Relaxed structures: Ti3Y on amorphous Al2O3

The learned potential PET-MAD made the oxide and the electrode by melting and quenching. DFT then relaxed the atoms toward forces of 0.1 eV/Å.

A periodic stack of oxide and electrode (Al58O87Ti42Y14), relaxed in r2SCAN:
201
Lattice="10.5 0 0 0 10.5 0 0 0 26.4837" pbc="T T T"
O 7.48 8.713 0.013
Al 9.898 3.608 0.315
O 1.83 6.083 0.371
O 6.912 5.948 0.59
Al 0.203 6.599 0.586
O 1.177 3.418 0.995
O 4.367 1.826 1.087
O 9.109 2.176 1.18
O 4.05 4.753 1.152
O 2.811 9.795 1.173
O 9.829 5.191 1.322
Al 9.948 0.598 1.441
O 6.561 3.48 1.454
Al 4.957 0.196 1.691
O 6.722 0.525 1.652
Al 7.335 9.297 1.738
Al 2.674 5.646 1.819
O 0.338 7.944 1.779
Al 7.511 2.072 1.942
Al 4.862 3.362 1.94
O 5.5 8.947 1.935
O 0.882 1.182 2.181
Al 1.939 8.573 2.211
Al 7.087 6.207 2.323
O 9.024 9.89 2.33
O 3.102 7.273 2.472
O 7.888 7.76 2.572
Al 1.217 2.982 2.718
Al 2.393 0.537 2.889
Al 9.579 4.95 3.08
Al 4.64 7.92 3.059
Al 9.562 8.25 3.104
O 1.951 4.78 3.218
O 5.566 6.436 3.239
O 4.205 0.364 3.268
O 7.831 4.944 3.314
O 10.236 3.393 3.634
O 1.786 9.572 3.602
O 2.473 2.183 3.678
O 7.775 2.255 3.663
O 5.215 3.673 3.669
O 9.889 6.498 3.775
Al 5.051 5.233 4.426
Al 7.186 3.739 4.516
O 4.388 8.606 4.689
Al 9.299 2.141 4.793
O 9.968 8.675 4.838
Al 4.485 10.404 4.935
Al 2.041 5.071 5.006
O 3.622 5.952 5.156
O 0.479 1.395 5.39
Al 2.175 2.023 5.429
O 8.713 0.531 5.505
Al 9.911 6.965 5.476
O 6.272 4.911 5.647
O 8.484 3.411 5.741
Al 10.296 10.206 5.694
O 3.284 0.754 5.937
O 0.844 6.004 5.917
O 5.846 0.161 5.976
O 2.434 3.668 6.011
Al 4.019 7.487 6.015
O 8.501 6.896 6.545
Al 7.444 0.267 6.765
O 5.48 7.191 6.919
Al 6.919 6.098 7.06
O 2.81 7.833 7.201
O 0.361 9.685 7.287
Y 4.49 4.105 7.793
Y 4.515 0.556 7.902
Y 8.246 3.429 7.947
Y 1.535 5.885 8.122
Al 1.759 8.909 8.258
Y 8.917 8.245 8.521
Y 0.26 0.929 8.932
Y 4.707 7.685 9.039
Ti 7.714 0.607 9.444
Ti 5.985 2.355 9.959
Ti 6.566 5.083 9.968
Ti 3.233 2.492 10.42
Ti 9.212 5.728 10.502
Ti 2.713 10.168 10.562
Ti 3.621 5.361 10.695
Ti 1.191 7.397 10.739
Ti 8.841 2.982 10.826
Ti 1.04 4.301 10.752
Ti 5.595 10.177 11.009
Ti 6.951 7.359 11.486
Y 9.171 9.688 11.588
Ti 1.026 1.686 12.079
Ti 5.269 3.617 12.303
Ti 3.802 8.518 12.309
Ti 7.782 4.935 12.621
Ti 3.847 1.05 12.727
Ti 2.701 3.657 12.775
Ti 9.707 7.074 12.876
Ti 1.255 9.168 12.876
Y 7.292 1.544 12.963
Ti 10.373 4.22 13.031
Ti 4.832 6.108 13.129
Ti 1.958 6.304 13.231
Ti 6.507 9.119 13.768
Ti 10.12 0.641 14.149
Ti 7.069 6.482 14.71
Ti 2.481 0.191 14.945
Ti 4.111 3.792 14.876
Ti 4.077 8.037 14.905
Ti 8.93 3.177 14.985
Ti 1.231 2.756 15.11
Ti 8.995 8.647 15.143
Ti 5.221 0.707 15.187
Ti 9.894 5.842 15.29
Ti 1.231 8.085 15.386
Ti 6.501 3.709 15.549
Ti 7.876 0.587 15.81
Ti 2.217 5.517 15.933
Ti 6.427 8.527 16.422
Ti 0.363 0.144 16.511
Ti 4.978 5.831 16.58
Ti 7.765 5.816 17.077
Y 3.157 2.331 17.407
Y 3.284 8.782 17.63
Y 9.818 3.541 17.998
Y 10.212 7.746 18.128
Y 6.437 3.457 18.822
Al 3.357 5.152 18.825
O 2.646 3.513 19.221
O 8.275 2.186 19.543
Al 8.227 5.766 19.684
O 3.601 8.945 19.857
O 6.613 9.975 19.926
O 10.462 3.707 20.12
O 1.178 7.37 20.088
O 9.375 8.676 20.082
Al 7.605 8.455 20.244
O 6.736 4.996 20.335
Al 7.18 1.065 20.423
O 3.831 5.658 20.505
O 0.644 1.417 20.626
Al 1.669 3.08 20.637
O 5.772 2.091 20.664
Al 5.056 9.45 20.67
Al 9.549 2.143 20.9
Al 5.491 6.092 20.851
O 5.823 7.842 20.967
Al 2.512 8.08 20.963
O 9.398 5.991 21.066
Al 10.254 7.553 21.114
O 8.456 0.787 21.63
O 2.812 1.937 21.622
O 1.705 9.407 21.846
Al 1.612 0.664 21.86
O 1.637 4.506 21.852
Al 10.336 4.67 21.868
O 4.676 0.02 22.004
Al 4.545 2.094 22.002
O 7.794 8.613 22.132
O 9.733 3.082 22.376
Al 3.155 5.298 22.374
O 3.112 7.2 22.37
O 4.441 3.911 22.45
O 5.896 6.022 22.621
O 0.052 7.599 22.878
Al 6.495 7.661 22.918
Al 8.325 10.117 22.943
O 0.817 0.487 23.441
O 7.285 3.396 23.403
Al 5.87 4.428 23.366
Al 0.883 9.123 23.46
O 9.726 5.169 23.587
O 5.108 1.752 23.729
O 5.126 8.514 23.708
Al 5.141 10.324 23.734
O 6.907 0.037 23.888
Al 9.082 3.494 24.015
Al 9.364 6.794 24.043
O 9.502 9.426 24.079
Al 7.052 1.805 24.238
O 3.212 5.695 24.201
Al 3.638 7.485 24.16
O 8.841 1.631 24.379
O 7.561 7.148 24.358
O 2.278 8.796 24.677
Al 10.474 1.097 24.903
O 5.661 4.701 25.12
O 0.242 2.964 25.226
O 4.344 0.138 25.423
O 3.435 3.3 25.524
Al 4.668 1.968 25.604
O 8.546 4.073 25.731
Al 4.016 5.181 25.711
O 4.681 7.029 25.738
O 9.883 7.367 25.7
Al 9.064 8.998 25.736
O 1.733 1.028 25.764
O 6.408 2.303 25.8
Al 6.488 7.215 25.879
Al 2.721 10.085 25.885
Al 1.858 2.763 25.988
Al 6.882 4.12 26.282
O 9.969 10.415 26.309

A periodic stack of oxide and electrode (Al58O87Ti42Y14), relaxed in r2SCAN:
201
Lattice="10.5 0 0 0 10.5 0 0 0 26.3419" pbc="T T T"
Al 3.184 5.972 0.163
O 6.571 3.349 0.34
Al 0.732 0.55 0.473
O 3.899 4.193 0.502
O 9.367 4.691 0.456
O 6.615 5.823 0.545
O 4.389 1.334 0.614
Al 6.157 1.666 0.623
O 2.076 9.879 0.748
Al 3.204 2.63 0.796
Al 3.914 10.085 0.773
O 1.504 5.989 1.096
Al 6.08 7.52 1.072
Al 1.451 7.898 1.081
Al 7.689 4.551 1.165
O 4.355 6.966 1.234
O 10.081 7.946 1.294
O 5.335 9.412 1.605
Al 10.482 5.364 1.728
O 0.119 1.168 2.028
O 6.624 1.233 2.267
O 2.704 2.556 2.483
O 8.502 9.659 2.486
O 6.991 7.639 2.594
O 2.301 8.106 2.696
Al 6.701 9.928 2.696
O 7.749 3.878 2.782
O 9.165 5.988 2.784
Al 8.82 7.809 2.835
O 0.485 4.101 2.885
Al 3.724 6.946 2.913
Al 0.992 2.417 2.961
O 3.494 5.289 3.151
Al 9.615 0.313 3.295
Al 6.976 2.476 3.54
Al 3.595 3.688 3.603
O 5.137 2.837 4.033
O 8.418 1.362 4.134
Al 8.458 4.894 4.191
Al 1.338 8.297 4.234
O 4.758 7.456 4.272
O 0.066 9.636 4.334
O 1.029 6.626 4.412
O 6.394 9.54 4.368
O 0.703 1.693 4.482
Al 0.96 4.928 4.469
Al 6.639 7.582 4.468
O 8.577 7.814 4.593
O 2.335 3.768 4.924
O 7.047 5.793 4.892
O 7.555 3.425 5.247
O 9.917 4.671 5.348
O 2.427 8.777 5.506
Al 8.106 1.856 5.835
Al 1.768 2.074 5.822
Al 5.081 2.397 5.766
Al 3.93 7.843 5.77
O 6.379 1.222 6.009
Al 6.228 9.866 6.111
Al 10.303 10.239 6.066
O 6.777 7.975 6.329
O 3.513 1.907 6.375
Al 6.807 4.808 6.415
Al 8.587 7.691 6.353
O 4.585 9.288 6.628
O 1.317 0.432 6.662
O 5.29 3.869 6.702
O 9.226 0.983 6.807
O 3.53 6.477 6.765
O 9.723 8.885 6.988
O 1.042 3.151 7.055
Al 10.216 4.748 7.249
Al 2.492 9.623 7.191
Y 3.106 4.293 7.302
O 9.273 6.407 7.372
O 1.274 5.576 7.772
Al 2.325 7.055 8.062
Ti 5.9 8.443 8.255
Y 0.434 1.685 8.553
Y 4.34 0.999 8.721
Y 7.735 0.208 8.824
Ti 6.112 3.879 8.938
Ti 8.076 5.794 8.877
Ti 9.967 8.04 8.946
Ti 2.577 8.986 9.761
Ti 8.729 3.457 10.146
Y 1.281 5.158 10.145
Y 4.455 6.519 10.327
Ti 7.646 7.985 10.505
Ti 3.815 3.307 10.686
Ti 5.447 9.397 10.734
Ti 2.063 0.966 10.975
Ti 6.314 2.309 11.117
Ti 9.337 6.074 11.331
Ti 6.94 4.977 11.394
Y 9.562 10.305 11.419
Ti 0.903 7.957 11.717
Ti 0.254 2.648 11.989
Ti 4.29 0.933 12.161
Ti 3.349 8.55 12.441
Ti 6.857 0.108 13.05
Ti 2.019 5.902 13.048
Ti 6.107 7.807 12.96
Ti 2.623 3.051 13.103
Ti 8.332 2.703 13.202
Ti 4.574 5.184 13.178
Ti 1.482 0.293 13.458
Ti 10.046 4.795 13.657
Ti 5.58 2.785 13.79
Y 9.301 7.723 14.061
Ti 7.13 5.437 14.182
Ti 4.427 10.058 14.493
Ti 9.306 0.188 14.622
Ti 2.104 8.156 14.889
Ti 0.635 2.798 15.002
Ti 4.802 7.018 15.201
Ti 2.726 4.764 15.37
Ti 6.907 9.123 15.406
Ti 3.465 2.17 15.544
Ti 6.895 1.263 15.556
Ti 8.515 3.675 15.745
Ti 1.878 0.4 16.04
Ti 5.49 4.466 16.026
Ti 0.229 5.446 16.399
Al 9.842 1.322 16.856
Y 7.543 6.542 17.245
Y 4.455 9.456 17.338
Y 0.021 8.792 17.41
Ti 1.407 3.389 17.746
Ti 7.833 10.292 17.814
Y 3.226 6.046 17.995
Y 5.323 2.194 18.054
Y 8.667 3.18 18.69
O 8.809 9.114 18.964
O 3.798 8.149 19.137
O 0.241 2.881 19.319
O 0.807 9.069 19.445
O 6.874 6.844 19.514
O 2.332 4.711 19.553
Al 6.384 4.829 19.717
O 6.321 2.93 19.932
Al 0.788 5.764 19.937
Al 5.249 7.43 19.938
O 4.76 5.633 20.146
Al 2.341 8.686 20.098
O 9.824 6.791 20.386
Al 9.813 8.661 20.418
Al 8.111 6.687 20.787
O 2.016 7.065 20.784
Al 0.827 2.853 20.939
Al 3.532 4.412 20.896
O 5.485 8.743 21.096
O 2.576 2.831 21.239
O 7.383 0.548 21.267
O 2.705 9.855 21.424
Al 6.18 2.034 21.499
O 0.411 4.548 21.465
O 7.328 5.275 21.492
O 8.215 8.266 21.542
O 10.474 1.489 21.802
Al 7 9.429 21.922
O 4.869 3.462 22.002
O 0.047 9.219 21.994
O 4.794 0.914 22.119
Al 8.738 1.25 22.255
Al 4.387 9.587 22.251
O 3.289 5.353 22.442
Al 3.583 2.146 22.537
O 7.642 2.683 22.464
Al 2.505 6.894 22.453
Al 1.256 10.496 22.455
Al 7.486 4.361 23.005
Al 0.191 5.12 23.098
O 0.906 6.731 23.24
O 3.536 8.16 23.173
O 2.122 1.311 23.33
O 6 9.45 23.396
O 8.674 0.161 23.589
Al 4.429 4.587 23.584
Al 0.058 8.327 23.563
O 9.042 4.814 23.778
O 3.544 3.114 24.134
O 1.385 9.455 24.064
O 6.158 4.478 24.171
O 0.82 4.005 24.404
Al 1.906 2.598 24.525
Al 2.877 8.734 24.73
O 9.458 7.873 24.761
O 4.229 5.711 25.035
Al 6.13 9.569 25.125
Al 8.62 0.793 25.178
Al 9.691 3.943 25.223
O 9.307 2.32 25.374
O 4.331 9.518 25.466
O 6.885 0.618 25.722
Al 5.53 4.714 25.928
O 2.366 7.555 25.893
O 1.749 2.002 26.207
O 7.146 8.474 26.19
Al 9.041 8.583 26.242
O 9.722 10.282 26.179

A periodic stack of oxide and electrode (Al58O87Ti42Y14), relaxed in r2SCAN:
201
Lattice="10.5 0 0 0 10.5 0 0 0 26.7447" pbc="T T T"
O 7.206 4.12 0.222
O 4.387 5.224 0.23
O 7.908 8.038 0.204
O 0.821 1.499 0.318
O 6.213 10.184 0.267
Al 5.537 3.947 0.479
Al 1.045 3.228 0.595
O 4.816 7.896 0.635
O 0.831 9.389 0.866
Al 5.867 1.166 0.96
Al 2.806 5.143 0.956
Al 8.265 3.39 1.341
O 10.048 3.81 1.397
Al 0.652 7.719 1.516
O 7.518 1.739 1.565
Al 0.968 0.404 1.74
O 2.562 3.53 1.722
O 1.968 6.457 1.809
Al 8.103 7.71 1.908
O 9.657 6.837 2.25
O 5.339 3.977 2.343
Al 5.114 7.588 2.272
O 4.772 1.373 2.417
O 6.701 6.768 2.443
Al 8.228 0.517 2.614
O 9.995 0.782 2.653
Al 9.831 5.07 2.727
O 2.255 0.53 2.848
Al 3.909 2.933 2.787
O 8.152 4.427 2.863
O 8.035 9.235 2.922
Al 3.86 0.05 3.147
Al 6.525 5.102 3.117
O 4.909 9.078 3.206
O 4.2 6.481 3.329
Al 2.466 6.854 3.48
O 1.308 8.2 3.529
O 0.522 4.802 4.023
O 8.187 1.237 4.316
Al 9.969 1.009 4.414
O 3.315 3.17 4.48
Al 8.193 9.048 4.744
O 6.234 5.388 4.816
O 4.12 0.117 4.905
Al 1.505 3.426 4.931
Al 5.183 9.189 4.997
O 9.8 9.812 5.003
O 2.509 6.175 5.088
Al 0.796 8.866 5.114
O 0.545 2.004 5.273
Al 4.409 6.065 5.254
O 8.181 7.494 5.401
O 6.755 9.877 5.448
Al 0.712 5.841 5.6
Al 7.217 1.099 5.843
O 4.864 7.697 5.812
Al 7.574 5.937 5.882
O 6.034 2.329 6.098
Al 4.441 3.037 6.055
O 0.551 7.509 6.228
O 1.678 9.978 6.162
Al 3.179 0.346 6.343
O 9.33 5.382 6.25
O 1.222 4.343 6.464
O 4.369 4.755 6.556
O 3.325 1.987 6.966
O 8.252 1.032 7.286
O 6.823 6.168 7.468
O 4.027 9.811 7.493
Al 10.049 4.276 7.589
Y 0.071 1.096 7.703
Y 9.321 7.294 7.781
Y 2.157 8.444 7.979
Y 5.518 8.161 8.091
Al 5.407 5.195 8.246
Y 2.487 4.408 8.479
Y 7.405 2.783 8.573
Y 4.12 0.911 9.139
Y 8.025 10.045 9.302
Ti 10.221 3.768 10.123
Ti 0.468 9.43 10.215
Ti 0.671 6.49 10.413
Ti 3.536 6.783 10.441
Ti 1.49 1.752 10.56
Y 7.708 6.472 10.691
Y 5.197 4.13 11.011
Ti 9.608 1.221 11.132
Ti 5.614 8.862 11.314
Ti 6.199 1.157 11.445
Ti 2.881 9.309 11.477
Ti 2.226 4.523 11.552
Ti 8.053 3.365 11.797
Ti 3.555 1.682 12.101
Ti 9.859 8.231 12.389
Ti 7.92 10.122 12.502
Ti 9.845 5.438 12.672
Ti 0.891 0.308 13.005
Ti 0.634 2.972 12.961
Ti 1.763 7.012 13.048
Ti 4.606 7.149 13.214
Ti 7.248 5.164 13.623
Ti 7.289 7.926 13.556
Ti 4.469 10.11 13.633
Ti 5.744 2.403 13.893
Ti 3.817 4.592 13.929
Ti 8.752 1.69 13.968
Ti 2.822 2.149 14.544
Ti 9.196 9.549 14.921
Ti 6.746 10.38 14.995
Ti 1.29 4.662 15.104
Ti 9.64 6.646 15.051
Ti 9.036 3.852 15.255
Y 1.852 9.361 15.393
Ti 0.579 1.901 15.527
Ti 5.722 5.681 15.524
Ti 3.199 6.461 15.858
Ti 7.383 7.752 16.142
Ti 4.774 8.58 16.069
Ti 4.655 0.855 16.163
Ti 6.402 3.21 16.437
Ti 3.677 4 16.615
Y 8.636 1.276 17.193
Ti 8.002 5.484 17.221
Ti 6.411 9.656 17.772
Ti 5.253 6.7 17.986
Y 9.864 8.01 18.005
Y 0.141 3.996 18.093
Al 2.301 6.312 18.369
O 9.213 2.524 19.227
O 1.4 7.683 19.15
Al 7.717 3.623 19.27
O 1.804 4.88 19.418
O 5.927 10.108 19.639
O 4.846 7.403 19.878
O 1.185 2.203 20.036
O 3.119 9.973 20.096
Al 1.637 8.986 20.244
O 0.335 10.218 20.208
O 3.56 2.54 20.293
O 6.549 2.508 20.276
Al 9.318 6.117 20.268
O 9.097 7.925 20.264
Al 4.692 9.097 20.365
Al 10.041 1.538 20.489
O 8.517 0.418 20.623
Al 6.821 0.772 20.586
Al 2.515 1.084 20.571
Al 2.124 3.655 20.586
O 8.108 4.854 20.717
Al 5.04 3.179 20.916
O 5.331 4.9 21.033
Al 9.401 9.441 21.026
Al 4.788 6.675 21.544
O 10.377 6.045 21.785
O 3.112 6.268 21.841
Al 6.866 4.875 21.941
O 1.443 8.503 21.939
O 4.886 8.685 22.088
O 6.182 0.554 22.185
O 10.128 2.21 22.173
O 2.021 0.732 22.251
Al 1.537 6.755 22.27
O 2.088 3.612 22.368
O 6.501 6.497 22.533
O 4.832 2.882 22.652
O 9.725 9.674 22.746
O 7.284 3.457 22.918
Al 1.027 9.907 23.106
Al 1.339 2.129 23.23
Al 6.265 1.94 23.347
Al 8.913 2.792 23.338
Al 5.502 9.803 23.418
Al 3.535 3.779 23.485
Al 9.922 5.702 23.511
O 1.04 6.276 23.933
Al 7.13 7.319 23.937
O 7.197 9.128 23.949
O 8.022 1.385 24.009
O 9.731 4.107 24.088
Al 8.664 10.244 24.075
O 0.556 0.93 24.294
O 4.197 5.124 24.285
O 8.841 6.94 24.332
O 5.205 0.918 24.384
O 2.787 2.508 24.52
O 1.583 9.142 24.619
O 4.74 8.956 24.846
O 6.143 6.96 25.324
Al 3.885 1.43 25.433
Al 4.517 6.287 25.515
Al 3.124 8.942 25.471
O 9.588 9.664 25.484
Al 1.414 6.298 25.602
O 2.936 7.154 25.782
Al 9.277 7.952 25.823
Al 0.86 10.479 25.796
O 2.901 0.113 26.114
Al 6.024 8.599 26.3
O 1.603 4.717 26.445
O 0.172 7.132 26.54
O 4.934 2.344 26.691

A periodic stack of oxide and electrode (Al58O87Ti42Y14), relaxed in r2SCAN:
201
Lattice="10.5 0 0 0 10.5 0 0 0 26.6635" pbc="T T T"
Al 1.726 8.608 0.13
O 1.936 1.675 0.155
Al 9.677 10.113 0.362
Al 3.798 1.562 0.472
O 4.699 3.095 0.488
O 5.813 7.835 0.533
O 5.184 0.274 0.721
Al 2.118 5.84 0.688
Al 9.347 5.678 0.776
O 8.726 3.966 0.934
Al 4.588 9.122 0.858
Al 6.339 3.487 1.003
Al 6.897 0.353 1.073
O 10.001 1.175 1.067
O 7.261 2.04 1.37
O 0.473 5.453 1.354
O 2.475 7.409 1.412
O 8.324 6.84 1.532
O 1.535 9.722 1.584
Al 6.59 6.698 1.706
Al 1.349 1.055 1.795
O 5.854 5.092 1.779
O 9.636 9.045 1.766
Al 9.049 2.418 1.91
O 3.16 1.515 2.248
O 2.674 4.773 2.197
O 4.257 9.133 2.583
O 7.045 9.868 2.569
O 0.175 2.932 2.752
Al 1.026 4.461 2.819
Al 4.318 4.984 2.768
Al 8.295 8.439 2.774
Al 3.06 7.882 2.979
Al 0.433 9.289 3.103
O 6.816 7.449 3.279
O 0.66 0.504 3.504
O 4.251 6.624 3.471
O 8.579 1.874 3.596
Al 5.522 9.886 3.609
Al 3.843 2.182 3.737
O 4.808 3.734 3.884
O 5.416 1.111 4.037
O 1.73 8.24 4.058
O 9.459 8.665 4.137
Al 10.308 1.842 4.248
O 0.756 4.987 4.453
Al 5.614 7.196 4.527
O 2.401 2.746 4.612
Al 7.183 1.54 4.685
O 5.345 8.851 5.019
Al 2.288 4.289 5.545
O 6.023 5.85 5.497
O 6.913 2.991 5.608
Al 5.55 4.126 5.637
O 7.61 0.269 5.822
Al 1.806 7.537 5.779
O 2.73 6.052 5.917
Al 9.376 8.345 5.868
O 9.935 1.887 5.961
Al 10.34 5.293 6.007
O 0.102 7.061 6.112
O 3.931 3.826 6.393
O 8.647 5.028 6.391
O 7.825 7.771 6.404
O 0.96 4.085 6.783
O 2.256 8.833 6.884
Al 7.215 6.167 7.026
O 9.969 9.635 6.987
Y 6.225 9.318 7.098
Al 8.812 0.671 7.157
Al 7.911 3.491 7.177
O 6.282 4.5 7.43
O 1.47 1.204 7.53
Y 3.497 1.907 7.489
Al 0.206 2.568 7.512
Al 1.153 9.946 7.819
Y 3.888 5.514 7.946
O 7.732 10.329 8.46
Ti 3.33 8.458 8.626
Ti 6.324 1.568 8.971
Y 9.445 8.524 9.312
Ti 6.511 4.373 9.371
Ti 8.825 2.539 9.588
Ti 5.934 7.185 9.678
Ti 1.318 1.411 9.814
Ti 4.396 0.162 9.852
Ti 1.093 3.962 9.994
Ti 9.093 5.327 10.027
Ti 6.856 9.76 10.259
Ti 2.01 6.79 10.375
Ti 3.767 2.818 10.499
Ti 1.793 9.506 10.573
Ti 4.303 5.508 11.128
Ti 4.186 8.368 11.487
Ti 7.688 7.103 11.602
Ti 6.217 1.667 11.658
Ti 9.614 3.584 12.024
Ti 6.873 4.37 12.024
Ti 10.439 7.029 11.991
Y 9.167 0.356 12.346
Ti 3.659 0.682 12.303
Ti 1.5 4.799 12.571
Ti 1.471 2.244 12.683
Ti 6.238 9.636 12.999
Ti 2.924 6.725 13.271
Ti 5.839 6.675 13.405
Y 1.626 9.652 13.613
Y 4.269 3.713 13.703
Ti 8.573 5.482 13.749
Ti 8.592 8.231 13.897
Ti 7.415 2.613 14.086
Ti 10.085 2.846 14.778
Ti 4.458 8.556 14.824
Y 0.539 7.046 15.207
Y 4.914 0.959 15.256
Ti 7.605 10.243 15.375
Ti 1.868 4.335 15.46
Ti 1.942 1.586 15.696
Ti 6.463 4.788 15.674
Ti 10.268 10.442 15.764
Ti 6.863 7.415 15.885
Ti 2.348 9.069 16.468
Ti 9.109 5.128 16.587
Ti 4.283 6.422 16.709
Y 7.922 2.211 17.189
Ti 0.419 3.069 17.406
Y 4.016 3.448 17.573
Al 1.632 5.827 17.763
Y 5.346 9.093 17.828
Ti 6.797 5.976 18.113
Y 9.204 8.316 18.212
O 8.702 6.174 18.569
Y 1.264 0.397 18.901
Al 9.74 4.868 19.139
O 10.375 2.11 19.284
O 0.904 5.547 19.549
Al 4.558 5.746 19.625
O 0.271 9.038 19.61
O 3.896 3.988 19.743
O 8.061 8.512 20.413
O 8.845 4.135 20.566
O 6.397 5.921 20.59
Al 9.45 2.407 20.745
O 2.329 1.294 20.806
Al 3.077 2.898 20.837
Al 1.896 5.655 20.997
O 3.528 6.446 20.992
Al 0.832 8.51 21.157
O 8.398 1.037 21.322
Al 6.984 7.518 21.442
O 2.498 9.116 21.401
Al 8.679 9.795 21.475
Al 7.534 4.874 21.59
O 2.028 4.061 21.736
O 5.435 8.399 21.823
O 1.091 6.933 21.924
Al 3.722 7.93 22.01
O 10.322 9.556 22.146
Al 2.615 0.224 22.168
O 4.079 2.69 22.248
O 9.955 2.506 22.427
O 7.019 3.533 22.579
O 7.923 6.371 22.584
O 7.534 9.326 22.792
Al 5.873 9.964 22.831
O 4.182 10.455 22.926
Al 8.405 1.719 23.196
Al 5.584 2.698 23.176
Al 2.993 3.873 23.341
O 6.564 1.172 23.438
Al 10.488 3.529 23.715
O 10.292 5.267 23.661
O 2.584 5.592 23.74
Al 1.023 6.544 23.741
O 1.65 0.181 23.773
O 3.406 8.086 23.808
O 10.285 7.819 24.02
Al 0.078 9.65 23.994
Al 8.922 6.638 24.134
O 9.107 0.224 24.165
O 1.637 2.974 24.23
O 4.535 3.656 24.313
O 9.027 2.913 24.646
Al 3.904 9.776 24.628
O 5.752 9.312 24.687
Al 7.738 9.657 24.673
O 5.177 6.296 24.987
Al 3.37 6.627 24.966
O 7.813 7.855 24.97
Al 2.038 1.45 25.07
O 3.723 0.96 25.317
Al 6.141 7.654 25.405
O 8.934 5.647 25.714
O 1.671 7.002 25.748
Al 8.333 3.991 25.784
Al 4.883 4.503 25.776
O 0.409 9.556 25.867
O 6.631 4.118 26.017
O 3.417 9.002 26.219
O 3.422 5.329 26.323
O 7.936 10.169 26.465
